Computed properties of Be2Zn3S4Se (I-4m2)

This crystal was modelled from Mg2Zn3S4Se (I-4m2; itself a constructed crystal) by replacing Mg by Be.

Structure relaxed by r2SCAN in our DFT code. Relaxed separately: the hybrid HSE06 (our DFT code) and PBEsol (our DFT code).

Computing times, on virtual CPUs of a shared AMD EPYC server
Method | k-points | One run
r2SCAN (our DFT code) | 7×7×7 | 82 s on 1 CPU
PBEsol (our DFT code) | 7×7×7 | 38 s on 1 CPU
TASK (VASP) | 7×7×7 | not given
PBE0+SOC (our DFT code) | 4×4×4 | 2.4 min on 8 CPUs
HSE06 (our DFT code) | 4×4×4 | 62 s on 2 CPUs
One run is the wall time to compute the 10-atom cell from scratch, at fixed geometry with those k-points, plus any analysis of its bands, orbitals and charges, which differs between methods. Semilocal runs correct the energies, forces and stresses of PBE0+SOC (our DFT code) and HSE06 (our DFT code) for a coarse k-mesh, and a single run's time leaves them out.

The formation energy's elemental references include the S8 molecule. For the thermal conductivity, force constants were fitted to randomly displaced supercells, with k-meshes of their own, for the phonons' Boltzmann equation with three-phonon, four-phonon and isotope scattering. The crystal is perfect, ordered and at its 0 K volume, and conduction and scattering by electrons are left out. With r2SCAN or PBEsol, half of about 90 measured crystals came within a fifth and nine in ten within a factor of 2, not counting the softest and most anharmonic, for which no value is given. A random alloy can conduct several times less than an ordered one, and tens of times less if its masses differ widely. A learned potential lacks long-range dipole forces, and is typically 10 to 25% from DFT. The HSE06 k-mesh is coarse, which can put its gap about 0.05 eV off.

Tetragonal, I-4m2 (No. 119), with a = 3.691 Å, c = 26.441 Å
Be 4e (0, 0, 0.2016)
S 4f (0, 1/2, 0.0528), 4f (1/2, 0, 0.1589)
Zn 2a (0, 0, 0), 4e (0, 0, 0.3944)
Se 2c (0, 1/2, 1/4)

Property | r2SCAN | HSE06 | PBEsol
Band gap (eV) | 3.33 | 3.87 | 2.71
Formation energy (eV/atom) | −1.013 | −0.986 | −0.862
Volume per atom (Å³) | 18.01 | 18.17 | 17.68
Mean lattice thermal conductivity at 300 K (W/(m K)) | 22.7 | n/a | 24.2

In r2SCAN the gap is nearly direct; the valence edge is mainly S p and Se p; the conduction edge is mainly Be p.

At 0 K, r2SCAN finds no imaginary vibration at the zone centre.